Relaxed point defects in CsZn4Ga3Al2Se9Te3 (P1)

Each is one defect in a periodic cell, named by the atoms that it adds and removes. Nearby atoms may have rearranged, and its site needn't be the most stable one. Unless it was free, the lattice is the bulk crystal's, which may come from another functional.

Ga in place of one Te atom (Al6Cs3Ga10Se27Te8Zn12, charge +1), loosely relaxed in r2SCAN+rVV10:
66
Lattice="-6.2228 3.6155 -7.6853 -5.4172 4.8501 7.6884 8.8761 12.0902 -7.6797" pbc="T T T"
Ga 1.655 12.554 -11.975
Zn 0.05 17.597 -10.232
Se 2.521 13.723 -9.999
Se -0.883 15.447 -9.466
Al 4.357 12.417 -9.194
Se -1.746 8.901 -9.038
Se 3.522 10.402 -8.276
Ga -0.081 7.466 -8.016
Ga -2.755 15.944 -8.049
Ga -3.84 6.924 -7.799
Cs 0.03 12.086 -7.77
Cs -2.703 20.492 -7.74
Zn -3.467 9.562 -7.458
Te -3.472 13.597 -7.109
Te 5.481 13.556 -7.076
Te 1.669 15.322 -6.651
Te 0.91 8.84 -5.993
Te -1.767 17.264 -5.971
Se -2.77 10.269 -5.296
Se 6.282 10.386 -5.312
Ga -5.393 14.108 -5.346
Ga 3.532 14.092 -5.346
Ga -3.509 5.96 -4.873
Se -6.34 11.95 -4.891
Se -3.611 3.534 -4.782
Se 2.585 11.962 -4.841
Al 2.667 7.271 -4.744
Al -0.038 15.698 -4.706
Al -5.937 7.054 -4.56
Se 1.717 5.142 -4.3
Ga -1.049 8.94 -4.267
Se -7.077 5.026 -4.186
Se -0.96 13.568 -4.232
Zn 4.396 10.766 -3.766
Zn -4.621 10.746 -3.698
Se -4.578 15.299 -3.418
Se 4.381 15.344 -3.448
Se -1.882 6.919 -3.294
Zn -8.048 12.444 -3.251
Zn 0.904 12.419 -3.119
Zn -5.302 3.758 -3.029
Se 3.54 8.549 -2.923
Se 0.865 17.022 -2.923
Se -5.331 8.55 -2.749
Zn 0.026 5.507 -2.595
Zn -2.652 13.973 -2.524
Se -9.022 10.202 -2.429
Se -0.191 10.252 -2.385
Se -0.759 3.325 -1.761
Se -3.637 11.81 -1.742
Al 1.6 8.914 -1.559
Al -7.305 8.827 -1.444
Se 1.777 13.735 -1.26
Se -4.367 5.172 -1.234
Se 0.743 6.872 -0.666
Se -8.1 6.782 -0.589
Ga -2.644 3.794 -0.328
Cs -2.787 8.437 -0.007
Zn -6.165 5.566 0.393
Zn 0.015 14.043 0.419
Te -6.738 10.261 0.727
Te -1.041 11.701 1.021
Te -1.48 5.033 1.735
Se -5.257 6.783 2.313
Ga -3.648 5.291 3.28
Zn -7.154 7.158 3.906

Ga in place of one Te atom (Al6Cs3Ga10Se27Te8Zn12, charge +3), relaxed in r2SCAN+rVV10:
66
Lattice="-6.2228 3.6155 -7.6853 -5.4172 4.8501 7.6884 8.8761 12.0902 -7.6797" pbc="T T T"
Ga 1.591 12.568 -12.041
Se 2.516 13.747 -10.055
Zn 0.097 17.505 -10.142
Se -0.901 15.406 -9.461
Al 4.377 12.439 -9.256
Se -1.895 8.913 -8.926
Se 3.504 10.492 -8.291
Ga -0.111 7.602 -8.093
Ga -2.806 15.954 -8.086
Cs -0.068 12.064 -7.802
Zn -3.651 9.225 -7.248
Te -3.554 13.64 -7.116
Te 5.48 13.719 -7.109
Te 1.636 15.317 -6.697
Te -4.805 6.956 -6.464
Te 0.838 8.861 -5.975
Te -1.811 17.279 -6.008
Ga -2.704 5.591 -5.513
Se -2.745 10.509 -5.377
Ga -5.489 14.179 -5.38
Se 6.264 10.492 -5.331
Ga 3.455 14.105 -5.331
Ga -7.267 7.827 -5.068
Se -3.527 3.426 -4.925
Se -6.44 12.025 -4.864
Se 2.554 11.963 -4.87
Al -0.092 15.703 -4.756
Al 2.619 7.324 -4.733
Se 1.673 5.19 -4.284
Ga -1.162 9.106 -4.317
Se -0.993 13.59 -4.248
Se -6.925 5.369 -4.109
Zn 4.354 10.758 -3.774
Zn -4.51 11.064 -3.803
Al -4.77 6.621 -3.591
Se -2.102 6.895 -3.528
Se 4.455 15.269 -3.455
Se -4.648 15.352 -3.438
Zn -5.304 3.589 -3.285
Se -5.646 8.791 -3.137
Zn 0.856 12.418 -3.134
Zn -8.097 12.511 -3.148
Se 0.892 17.001 -2.975
Se 3.482 8.565 -2.896
Zn -2.678 14.077 -2.562
Zn 0.065 5.609 -2.548
Se -9.096 10.228 -2.426
Se -0.256 10.233 -2.365
Se -0.793 3.392 -1.882
Se -3.623 11.919 -1.748
Al -7.379 8.876 -1.457
Al 1.534 8.87 -1.521
Se -4.569 5.239 -1.42
Se 1.747 13.761 -1.305
Ga -2.86 3.683 -0.878
Se -8.133 6.832 -0.572
Se 0.646 6.845 -0.579
Cs 3.484 16.885 -0.13
Cs -2.644 8.475 -0.002
Zn 0.006 14.126 0.396
Zn -6.321 5.595 0.491
Te -6.17 10.052 0.546
Te -1.107 11.812 1.008
Se -5.103 6.719 2.253
Ga -3.574 5.247 3.389
Zn -7.07 7.039 3.796

Ga in place of one Te atom (Al6Cs3Ga10Se27Te8Zn12, charge -1), relaxed in r2SCAN+rVV10:
66
Lattice="-6.2228 3.6155 -7.6853 -5.4172 4.8501 7.6884 8.8761 12.0902 -7.6797" pbc="T T T"
Ga 1.643 12.568 -11.986
Zn -0.007 17.609 -10.29
Se 2.505 13.774 -10.034
Se -0.925 15.452 -9.493
Al 4.319 12.443 -9.211
Se -1.674 8.825 -8.912
Se 3.51 10.418 -8.292
Ga -2.773 15.93 -8.04
Cs -0.005 12.002 -7.766
Zn -3.451 9.159 -7.269
Te -3.454 13.596 -7.065
Te 5.441 13.594 -7.109
Te 1.625 15.319 -6.68
Te -4.449 6.811 -6.615
Te 0.982 8.83 -5.951
Te -1.775 17.279 -5.983
Ga 3.503 14.124 -5.354
Se -2.625 10.373 -5.293
Se 6.255 10.392 -5.323
Ga -5.411 14.079 -5.316
Ga -2.48 5.551 -5.238
Se -3.668 3.492 -4.761
Se -6.338 11.943 -4.816
Se 2.577 11.979 -4.844
Al -6.203 7.209 -4.744
Al 2.667 7.251 -4.693
Al -0.047 15.703 -4.716
Se -7.157 5.091 -4.267
Ga -1.007 8.939 -4.258
Se 1.752 5.12 -4.235
Se -0.934 13.573 -4.228
Zn 4.354 10.727 -3.766
Zn -4.517 10.731 -3.729
Se 4.329 15.396 -3.489
Se -4.567 15.316 -3.422
Se -1.874 6.905 -3.287
Zn -5.354 3.904 -3.08
Zn -8.023 12.4 -3.072
Zn 0.901 12.383 -3.094
Se -5.37 8.502 -2.924
Se 3.596 8.513 -2.879
Se 0.842 16.991 -2.908
Zn 0.063 5.558 -2.517
Zn -2.649 13.965 -2.541
Se -9.068 10.172 -2.429
Se -0.111 10.194 -2.331
Se -0.852 3.363 -1.795
Se -3.545 11.834 -1.783
Al -7.277 8.814 -1.467
Al 1.658 8.823 -1.491
Se -4.461 5.244 -1.254
Se 1.767 13.733 -1.252
Se -8.16 6.753 -0.661
Se 0.857 6.802 -0.566
Ga -2.737 3.849 -0.392
Ga -5.42 12.133 -0.25
Cs -11.547 8.464 -0.101
Cs -2.804 8.505 -0.077
Zn -6.253 5.594 0.384
Zn -0.011 14.038 0.414
Ga -6.588 10.171 0.472
Te -1.044 11.697 1.053
Te -1.717 5.182 1.646
Se -5.39 6.869 2.282
Ga -3.73 5.424 3.301
Zn -7.248 7.15 3.917

Ga in place of one Te atom (Al6Cs3Ga10Se27Te8Zn12, charge -3), relaxed in r2SCAN+rVV10:
66
Lattice="-6.2228 3.6155 -7.6853 -5.4172 4.8501 7.6884 8.8761 12.0902 -7.6797" pbc="T T T"
Ga 1.691 12.688 -11.896
Se 0.87 10.698 -10.977
Zn 0.012 17.638 -10.249
Se 2.633 13.933 -9.996
Se -0.885 15.459 -9.472
Se -1.787 8.741 -9.135
Al 4.385 12.57 -9.092
Se 3.594 10.493 -8.23
Ga -2.78 15.871 -8.038
Cs -0.021 12.11 -7.77
Zn -3.494 9.147 -7.393
Te -3.521 13.577 -7.121
Te 5.517 13.857 -7.064
Te -4.545 6.866 -6.613
Te 1.663 15.367 -6.605
Te 0.953 8.784 -6.106
Te -1.786 17.276 -5.979
Ga -2.652 5.647 -5.387
Se -2.695 10.376 -5.404
Se 6.303 10.462 -5.329
Ga 3.573 14.155 -5.3
Ga -5.517 13.665 -4.922
Se -3.632 3.541 -4.825
Al 2.724 7.212 -4.829
Se 2.591 12.005 -4.836
Al -6.276 7.305 -4.655
Al -0.046 15.756 -4.677
Ga -1.029 8.98 -4.396
Se 1.829 5.082 -4.312
Se -7.093 5.108 -4.174
Se -0.962 13.634 -4.177
Zn -4.728 10.638 -3.908
Zn 4.407 10.777 -3.78
Se -1.787 6.874 -3.49
Se 4.305 15.362 -3.372
Zn -8.073 12.085 -3.252
Zn 0.905 12.436 -3.102
Zn -5.231 4.035 -3.022
Se 3.557 8.537 -3.011
Se 0.839 17.056 -2.872
Se -5.269 8.473 -2.776
Zn 0.131 5.481 -2.636
Se -0.128 10.193 -2.456
Zn -2.704 14.146 -2.512
Se -9.165 10.115 -2.216
Se -3.673 11.88 -1.999
Se -0.873 3.433 -1.798
Al 1.673 8.855 -1.563
Al -7.289 8.822 -1.514
Se -4.4 5.368 -1.209
Se 1.774 13.721 -1.225
Se 0.845 6.799 -0.709
Se -8.119 6.803 -0.591
Ga -5.479 12.277 -0.477
Ga -2.474 4.334 -0.151
Cs -2.665 8.436 -0.158
Zn -6.172 5.651 0.442
Zn 0.01 13.988 0.479
Te -6.11 9.964 0.581
Te -0.959 11.63 1.036
Ga -1.624 5.195 1.974
Se -5.384 6.812 2.419
Se -0.585 7.484 2.536
Ga -3.604 5.354 3.302
Zn -7.238 7.197 3.939
Cs -5.421 4.848 7.633

Ga in place of one Te atom (Al6Cs3Ga10Se27Te8Zn12, charge +2, atomic moments summing to 0.6 μB), loosely relaxed in r2SCAN+rVV10:
66
Lattice="-6.2228 3.6155 -7.6853 -5.4172 4.8501 7.6884 8.8761 12.0902 -7.6797" pbc="T T T"
Ga 1.587 12.577 -12.039
Zn 0.043 17.565 -10.181
Se 2.51 13.764 -10.063
Se -0.906 15.431 -9.456
Al 4.36 12.455 -9.242
Se -1.85 8.9 -8.914
Se 3.488 10.494 -8.291
Ga -0.091 7.549 -8.08
Ga -2.813 15.949 -8.08
Cs -0.062 12.067 -7.784
Zn -3.611 9.186 -7.233
Te -3.553 13.629 -7.099
Te 5.451 13.75 -7.108
Te 1.64 15.346 -6.687
Te -4.662 6.865 -6.465
Te 0.848 8.849 -5.975
Te -1.819 17.288 -6.008
Ga -2.573 5.565 -5.57
Se -2.722 10.493 -5.366
Ga -5.494 14.168 -5.36
Ga -7.326 7.892 -5.283
Se 6.24 10.48 -5.33
Ga 3.455 14.152 -5.276
Se -3.527 3.451 -4.895
Se 2.559 11.984 -4.862
Se -6.435 12.019 -4.835
Al 2.613 7.306 -4.715
Al -0.087 15.722 -4.749
Ga -1.149 9.072 -4.302
Se 1.693 5.175 -4.245
Se -6.995 5.361 -4.164
Se -0.988 13.604 -4.249
Zn 4.345 10.767 -3.754
Zn -4.516 10.993 -3.797
Al -4.832 6.598 -3.706
Se -2.054 6.879 -3.536
Se 4.385 15.324 -3.406
Se -4.647 15.36 -3.431
Zn -5.367 3.658 -3.3
Se -5.723 8.77 -3.24
Zn -8.106 12.444 -3.09
Zn 0.855 12.418 -3.132
Se 0.871 17.012 -2.953
Se 3.491 8.56 -2.888
Zn 0.033 5.617 -2.552
Zn -2.681 14.073 -2.566
Se -9.146 10.248 -2.353
Se -0.235 10.223 -2.359
Se -0.815 3.407 -1.844
Se -3.606 11.914 -1.771
Al -7.387 8.893 -1.491
Al 1.546 8.854 -1.507
Se -4.587 5.293 -1.433
Se 1.728 13.751 -1.287
Ga -2.888 3.734 -0.863
Se -8.139 6.849 -0.588
Se 0.691 6.82 -0.568
Cs 3.464 16.906 -0.113
Cs -2.594 8.394 0.023
Zn -0.019 14.111 0.4
Zn -6.317 5.648 0.505
Te -6.027 9.96 0.491
Te -1.116 11.791 1.019
Se -5.146 6.743 2.299
Ga -3.47 5.256 3.328
Zn -7.085 7.063 3.815

Ga in place of one Te atom (Al6Cs3Ga10Se27Te8Zn12, charge -2, atomic moments summing to 0.4 μB), relaxed in r2SCAN+rVV10:
66
Lattice="-6.2228 3.6155 -7.6853 -5.4172 4.8501 7.6884 8.8761 12.0902 -7.6797" pbc="T T T"
Ga 1.647 12.58 -11.991
Zn 0.006 17.612 -10.274
Se 2.509 13.789 -10.045
Se -0.928 15.441 -9.495
Al 4.317 12.452 -9.22
Se -1.663 8.85 -8.903
Se 3.511 10.422 -8.311
Ga -2.776 15.921 -8.039
Cs -0.008 11.986 -7.762
Zn -3.456 9.151 -7.284
Te -3.477 13.594 -7.067
Te 5.44 13.602 -7.117
Te 1.641 15.333 -6.674
Te -4.471 6.829 -6.618
Te 0.959 8.811 -5.961
Te -1.773 17.287 -5.995
Ga -2.419 5.56 -5.398
Se -2.63 10.375 -5.302
Se 6.248 10.395 -5.33
Ga -5.432 14.082 -5.306
Ga 3.511 14.124 -5.342
Se -3.682 3.519 -4.793
Al -6.216 7.242 -4.762
Se -6.354 11.952 -4.804
Se 2.578 11.974 -4.848
Al 2.631 7.249 -4.694
Al -0.041 15.712 -4.72
Se -7.168 5.111 -4.274
Ga -1.017 8.931 -4.263
Se 1.758 5.111 -4.207
Se -0.93 13.584 -4.229
Zn 4.345 10.71 -3.763
Zn -4.517 10.733 -3.729
Se 4.329 15.374 -3.467
Se -4.565 15.331 -3.427
Se -1.903 6.897 -3.339
Zn -5.343 3.937 -3.111
Zn 0.9 12.377 -3.098
Zn -8.03 12.409 -3.028
Se -5.375 8.513 -2.949
Se 3.583 8.503 -2.878
Se 0.838 17.011 -2.918
Zn 0.03 5.58 -2.538
Zn -2.668 13.939 -2.546
Se -9.028 10.166 -2.382
Se -0.122 10.206 -2.332
Se -0.874 3.379 -1.799
Se -3.577 11.842 -1.783
Al 1.638 8.822 -1.498
Al -7.197 8.862 -1.371
Se -4.479 5.258 -1.257
Se 1.763 13.727 -1.251
Se -8.159 6.765 -0.661
Se 0.84 6.807 -0.574
Ga -2.753 3.872 -0.393
Ga -5.532 12.012 -0.236
Cs -11.521 8.492 -0.106
Cs -2.803 8.502 -0.11
Zn -6.258 5.636 0.395
Zn -0.021 14.03 0.411
Ga -6.202 9.868 0.618
Te -1.063 11.695 1.054
Te -1.751 5.206 1.649
Se -5.384 6.864 2.318
Ga -3.738 5.434 3.359
Zn -7.274 7.192 3.898

Ga in place of one Zn atom (Al6Cs3Ga10Se27Te9Zn11, charge +1), relaxed in r2SCAN+rVV10:
66
Lattice="-6.2228 3.6155 -7.6853 -5.4172 4.8501 7.6884 8.8761 12.0902 -7.6797" pbc="T T T"
Ga 1.649 12.586 -11.982
Ga 0.022 17.636 -10.227
Se 2.53 13.806 -10.039
Se -0.902 15.516 -9.485
Al 4.318 12.448 -9.194
Se -1.749 8.856 -8.926
Se 3.489 10.436 -8.278
Ga -0.048 7.454 -8.039
Ga -2.809 15.969 -8.013
Cs 0.009 12.013 -7.761
Zn -3.528 9.209 -7.273
Te -3.449 13.602 -7.102
Te 5.453 13.605 -7.085
Te -4.564 6.846 -6.65
Te 1.632 15.3 -6.648
Te 0.951 8.795 -5.983
Te -1.765 17.291 -5.978
Ga 3.503 14.063 -5.359
Ga -2.689 5.646 -5.317
Se -2.656 10.4 -5.326
Se 6.274 10.424 -5.321
Ga -5.394 14.119 -5.331
Se -3.642 3.497 -4.846
Se 2.565 11.946 -4.826
Se -6.332 11.974 -4.844
Al 2.685 7.237 -4.712
Al -6.238 7.283 -4.711
Al -0.065 15.692 -4.695
Ga -1.037 8.975 -4.299
Se -7.156 5.122 -4.198
Se 1.774 5.108 -4.239
Se -0.962 13.564 -4.221
Zn 4.373 10.723 -3.792
Zn -4.528 10.776 -3.762
Se -1.853 6.871 -3.423
Se -4.573 15.339 -3.417
Se 4.361 15.33 -3.436
Zn -5.282 3.875 -3.072
Zn -8.013 12.417 -3.118
Zn 0.878 12.39 -3.093
Se -5.347 8.541 -2.898
Se 3.585 8.531 -2.899
Se 0.83 17.004 -2.905
Zn 0.074 5.535 -2.551
Zn -2.662 13.986 -2.529
Se -9.076 10.208 -2.37
Se -0.151 10.199 -2.365
Se -0.864 3.373 -1.79
Se -3.593 11.828 -1.771
Al 1.633 8.844 -1.525
Al -7.284 8.872 -1.535
Se -4.434 5.264 -1.266
Se 1.747 13.751 -1.261
Se -8.116 6.799 -0.623
Se 0.804 6.825 -0.607
Ga -2.735 3.855 -0.376
Cs -2.675 8.464 -0.097
Zn -6.173 5.529 0.424
Zn -0.023 14.07 0.419
Te -6.178 9.956 0.606
Te -1.032 11.717 1.029
Te -1.737 5.208 1.68
Se -5.369 6.772 2.362
Ga -3.704 5.393 3.371
Zn -7.255 7.145 3.937
Cs -5.392 4.819 7.576

Ga in place of one Zn atom (Al6Cs3Ga10Se27Te9Zn11, charge -1), relaxed in r2SCAN+rVV10:
66
Lattice="-6.2228 3.6155 -7.6853 -5.4172 4.8501 7.6884 8.8761 12.0902 -7.6797" pbc="T T T"
Ga 1.639 12.598 -11.944
Zn 0.011 17.709 -10.186
Se 2.504 13.802 -10.003
Se -0.906 15.528 -9.421
Al 4.184 12.366 -9.055
Se -1.729 8.914 -8.929
Se 3.324 10.348 -8.154
Ga -0.055 7.488 -8.027
Ga -2.777 15.92 -7.963
Cs 0.01 12.126 -7.713
Zn -3.532 9.255 -7.287
Te -3.494 13.565 -7.065
Te 5.394 13.602 -7.046
Te -4.548 6.914 -6.728
Te 1.656 15.456 -6.536
Te 0.929 8.831 -5.956
Te -1.757 17.275 -5.905
Ga -2.732 5.663 -5.369
Se -2.663 10.403 -5.308
Se 6.253 10.418 -5.296
Ga -5.418 14.102 -5.303
Ga 3.523 14.195 -5.277
Se -3.804 3.619 -4.963
Se -6.352 11.958 -4.827
Se 2.586 12.044 -4.776
Al -6.214 7.204 -4.744
Al 2.673 7.273 -4.683
Al -0.062 15.697 -4.554
Ga -1.063 8.947 -4.282
Se -7.201 5.128 -4.206
Se 1.797 5.143 -4.206
Se -0.987 13.535 -4.215
Zn -4.557 10.732 -3.752
Zn 4.394 10.822 -3.716
Se -1.868 6.846 -3.442
Se -4.58 15.329 -3.403
Se 4.357 15.483 -3.418
Zn -5.334 3.92 -3.131
Zn -8.014 12.411 -3.08
Zn 0.875 12.429 -3.059
Se -5.333 8.505 -2.924
Se 3.578 8.586 -2.895
Zn 0.016 5.424 -2.56
Zn -2.666 13.973 -2.507
Se 0.701 16.658 -2.54
Se -9.01 10.198 -2.397
Se -0.151 10.212 -2.37
Se -0.965 3.25 -2.018
Se -3.616 11.82 -1.771
Al -7.246 8.848 -1.513
Al 1.622 8.85 -1.53
Se -4.41 5.202 -1.311
Se 1.755 13.706 -1.173
Se 0.793 6.819 -0.664
Se -8.045 6.838 -0.557
Ga -2.7 3.772 -0.482
Cs -2.591 8.451 -0.193
Zn -6.059 5.665 0.431
Zn -0.065 14.078 0.447
Te -6.148 10.004 0.609
Te -1.054 11.706 1.058
Te -1.637 5.117 1.589
Se -4.885 6.985 2.096
Ga -3.59 5.417 3.273
Ga -7.329 6.68 3.408
Cs -5.383 4.855 7.58

Ga in place of one Al atom (Al5Cs3Ga10Se27Te9Zn12, charge -1, atomic moments summing to 0.6 μB), loosely relaxed in r2SCAN+rVV10:
66
Lattice="-6.2228 3.6155 -7.6853 -5.4172 4.8501 7.6884 8.8761 12.0902 -7.6797" pbc="T T T"
Ga 1.657 12.591 -11.99
Zn 0.048 17.617 -10.251
Se 2.514 13.792 -10.031
Se -0.884 15.466 -9.484
Al 4.313 12.452 -9.195
Se -1.733 8.887 -8.939
Se 3.497 10.43 -8.277
Ga -0.039 7.461 -8.062
Ga -2.762 15.94 -8.043
Cs -0.003 12.055 -7.767
Zn -3.507 9.175 -7.261
Te -3.482 13.597 -7.077
Te 5.431 13.612 -7.093
Te -4.517 6.826 -6.694
Te 1.644 15.337 -6.652
Te 0.943 8.807 -5.986
Te -1.761 17.303 -5.984
Ga -2.653 5.608 -5.298
Se -2.656 10.401 -5.317
Se 6.253 10.403 -5.327
Ga -5.419 14.074 -5.307
Ga 3.504 14.11 -5.323
Se -3.671 3.456 -4.824
Ga -6.215 7.239 -4.753
Se -6.362 11.931 -4.801
Se 2.562 11.968 -4.826
Al 2.666 7.241 -4.707
Al -0.05 15.726 -4.707
Se -7.161 5.075 -4.259
Ga -1.046 8.968 -4.282
Se 1.763 5.116 -4.212
Se -0.948 13.594 -4.233
Zn 4.375 10.765 -3.758
Zn -4.542 10.726 -3.738
Se -1.867 6.915 -3.353
Se -4.575 15.35 -3.419
Se 4.345 15.351 -3.427
Zn -5.344 3.908 -3.109
Zn -8.04 12.387 -3.079
Zn 0.887 12.408 -3.092
Se -5.33 8.529 -2.876
Se 3.557 8.542 -2.906
Se 0.838 16.998 -2.887
Zn 0.046 5.553 -2.533
Zn -2.656 14.014 -2.548
Se -9.073 10.185 -2.369
Se -0.144 10.211 -2.366
Se -0.864 3.38 -1.792
Se -3.575 11.863 -1.797
Al -7.267 8.845 -1.53
Al 1.627 8.845 -1.504
Se -4.459 5.259 -1.28
Se 1.752 13.741 -1.249
Se -8.111 6.82 -0.621
Se 0.823 6.818 -0.588
Ga -2.746 3.868 -0.376
Cs -2.686 8.452 -0.094
Zn -6.207 5.602 0.4
Zn -0.015 14.043 0.416
Te -6.123 9.968 0.546
Te -1.049 11.703 1.046
Te -1.755 5.224 1.66
Se -5.368 6.786 2.372
Ga -3.721 5.358 3.362
Zn -7.26 7.146 3.933
Cs -5.371 4.83 7.597

Al in place of one Se atom (Al7Cs3Ga9Se26Te9Zn12, charge +1), relaxed in r2SCAN+rVV10:
66
Lattice="-6.2228 3.6155 -7.6853 -5.4172 4.8501 7.6884 8.8761 12.0902 -7.6797" pbc="T T T"
Ga 1.714 12.563 -11.924
Se 2.596 13.736 -9.942
Zn 0.737 16.755 -9.782
Se -0.926 15.136 -9.275
Al 4.445 12.398 -9.155
Se -1.731 8.878 -8.962
Se 3.581 10.439 -8.203
Ga -0.095 7.428 -8.036
Ga -2.779 15.884 -7.933
Cs 0.022 11.964 -7.665
Zn -3.509 9.254 -7.328
Te -3.497 13.548 -7.037
Te 5.599 13.679 -7.028
Te -4.619 6.918 -6.798
Te 1.724 15.297 -6.561
Te 0.944 8.758 -5.988
Te -1.72 17.26 -5.944
Ga -2.845 5.699 -5.35
Se -2.664 10.403 -5.332
Se 6.372 10.462 -5.251
Ga 3.587 14.043 -5.305
Ga -5.405 14.117 -5.292
Al -6.354 7.582 -4.983
Se -3.904 3.599 -4.808
Se 2.646 11.931 -4.766
Se -6.351 11.986 -4.819
Al 2.668 7.206 -4.706
Al -0.034 15.666 -4.663
Se 1.764 5.068 -4.278
Al -7.926 5.718 -4.315
Ga -1.045 8.977 -4.311
Se -0.934 13.554 -4.164
Zn 4.43 10.666 -3.724
Zn -4.521 10.821 -3.75
Se 4.891 15.159 -3.582
Se -1.903 6.879 -3.461
Se -4.548 15.335 -3.377
Zn -8.043 12.394 -3.1
Zn 0.925 12.385 -3.059
Zn -5.628 3.945 -3.044
Se -5.372 8.571 -3.022
Se 3.563 8.478 -2.894
Se 0.905 17.013 -2.913
Zn 0.046 5.549 -2.625
Zn -2.63 14.011 -2.47
Se -9.061 10.157 -2.399
Se -0.145 10.208 -2.378
Se -0.956 3.417 -1.863
Se -3.6 11.862 -1.747
Al -7.28 8.772 -1.587
Al 1.625 8.846 -1.522
Se -4.57 5.297 -1.303
Se 1.848 13.727 -1.236
Se -8.086 6.7 -0.672
Se 0.783 6.816 -0.661
Ga -2.782 3.983 -0.434
Cs -2.779 8.652 -0.236
Zn -6.2 5.613 0.496
Zn 0.097 14.089 0.467
Te -6.296 9.94 0.599
Te -0.998 11.767 1.063
Te -1.841 5.566 1.466
Se -5.455 6.812 2.436
Ga -3.707 5.421 3.303
Zn -7.437 7.219 3.898
Cs -5.264 4.739 7.392

Al in place of one Se atom (Al7Cs3Ga9Se26Te9Zn12, charge +3), relaxed in r2SCAN+rVV10:
66
Lattice="-6.2228 3.6155 -7.6853 -5.4172 4.8501 7.6884 8.8761 12.0902 -7.6797" pbc="T T T"
Ga 1.618 12.587 -11.993
Zn -0.436 17.335 -10.619
Se 2.486 13.786 -10.005
Se -0.957 15.401 -9.419
Al 4.294 12.434 -9.174
Se -1.756 8.859 -8.925
Se 3.467 10.457 -8.223
Ga -0.055 7.48 -8.02
Ga -2.874 15.937 -8.011
Cs -0.052 11.968 -7.762
Zn -3.531 9.244 -7.292
Te -3.485 13.594 -7.063
Te 5.395 13.62 -7.021
Te -4.547 6.846 -6.701
Te 1.487 15.266 -6.679
Te -1.794 17.3 -6.003
Te 0.932 8.785 -5.949
Ga -2.697 5.68 -5.292
Se -2.629 10.414 -5.349
Se 6.255 10.477 -5.274
Ga -5.421 14.138 -5.324
Ga 3.363 14.065 -5.34
Se -3.627 3.492 -4.902
Al -6.202 7.448 -4.853
Se 2.513 11.93 -4.792
Se -6.348 11.975 -4.807
Al 2.667 7.225 -4.694
Al -0.161 15.701 -4.665
Ga -1.049 8.987 -4.265
Se 1.751 5.088 -4.234
Se -1.016 13.566 -4.2
Se -7.067 5.34 -3.922
Zn 4.317 10.67 -3.754
Zn -4.376 11.052 -3.806
Se -1.896 6.881 -3.386
Se -4.6 15.355 -3.406
Se 4.189 15.393 -3.438
Zn -5.191 3.655 -3.092
Zn -8.034 12.435 -3.093
Zn 0.819 12.396 -3.063
Se 3.541 8.496 -2.865
Se -5.354 8.643 -2.949
Se 0.8 16.996 -2.888
Zn 0.078 5.595 -2.556
Zn -2.679 14.037 -2.492
Se -9.144 10.176 -2.293
Se -0.187 10.203 -2.334
Al -6.45 6.555 -1.867
Se -0.875 3.392 -1.828
Se -3.563 11.859 -1.708
Al -7.31 8.94 -1.45
Al 1.601 8.853 -1.493
Se -4.507 5.175 -1.211
Se 1.715 13.756 -1.25
Se 0.77 6.821 -0.58
Ga -2.586 3.768 -0.264
Cs -2.647 8.56 -0.095
Cs 3.402 16.893 -0.089
Zn -0.019 14.108 0.453
Te -6.171 9.966 0.653
Zn -5.957 5.247 0.789
Te -1.038 11.757 1.055
Te -1.782 5.331 1.677
Se -5.342 6.831 2.409
Ga -3.725 5.376 3.437
Zn -7.301 7.1 3.942

Al in place of one Se atom (Al7Cs3Ga9Se26Te9Zn12, charge -1), relaxed in r2SCAN+rVV10:
66
Lattice="-6.2228 3.6155 -7.6853 -5.4172 4.8501 7.6884 8.8761 12.0902 -7.6797" pbc="T T T"
Ga 1.495 12.727 -11.772
Zn 0.02 17.663 -10.241
Al 2.678 14.037 -10.04
Se -0.862 15.453 -9.523
Se -1.735 8.86 -8.959
Al 4.229 12.379 -9.005
Se 3.48 10.261 -8.257
Ga -0.033 7.454 -8.075
Ga -2.719 15.925 -8.014
Cs 0.024 11.973 -7.817
Cs -2.727 20.5 -7.718
Zn -3.509 9.196 -7.3
Te -3.449 13.56 -7.117
Te 5.524 13.613 -6.99
Te -4.562 6.879 -6.665
Te 1.663 15.332 -6.695
Te 0.962 8.779 -5.998
Te -1.857 17.258 -5.908
Se 6.164 10.376 -5.45
Ga -2.7 5.649 -5.333
Se -2.646 10.389 -5.341
Ga -5.39 14.034 -5.338
Ga 3.532 14.126 -5.34
Se -6.352 11.897 -4.857
Se 2.557 11.99 -4.878
Al -6.281 7.347 -4.751
Se -3.682 3.577 -4.748
Al 2.697 7.206 -4.731
Al -0.086 15.731 -4.712
Ga -1.023 8.967 -4.313
Se -0.942 13.569 -4.263
Se 1.77 5.09 -4.229
Se -7.15 5.247 -4.244
Zn -4.533 10.74 -3.764
Zn 4.378 10.777 -3.838
Se -4.606 15.273 -3.478
Se -1.839 6.878 -3.436
Se 4.287 15.372 -3.407
Zn -8.016 12.372 -3.118
Zn 0.902 12.41 -3.135
Zn -5.377 4.119 -2.962
Se 3.578 8.538 -2.951
Se -5.36 8.547 -2.904
Se 0.758 16.988 -2.857
Zn -2.679 14.003 -2.6
Zn 0.048 5.494 -2.547
Se -0.126 10.2 -2.396
Se -9.079 10.203 -2.349
Se -3.58 11.823 -1.807
Se -0.922 3.376 -1.749
Al 1.652 8.836 -1.552
Al -7.299 8.837 -1.513
Se 1.792 13.684 -1.272
Se -4.366 5.476 -1.183
Se -8.134 6.829 -0.582
Se 0.817 6.817 -0.634
Ga -2.817 3.876 -0.346
Cs -2.679 8.487 -0.119
Zn -6.198 5.631 0.423
Zn -0.017 13.943 0.359
Te -6.172 9.984 0.59
Te -1.033 11.616 1.02
Te -1.797 5.278 1.681
Se -5.431 6.803 2.43
Ga -3.77 5.385 3.4
Zn -7.335 7.123 3.987
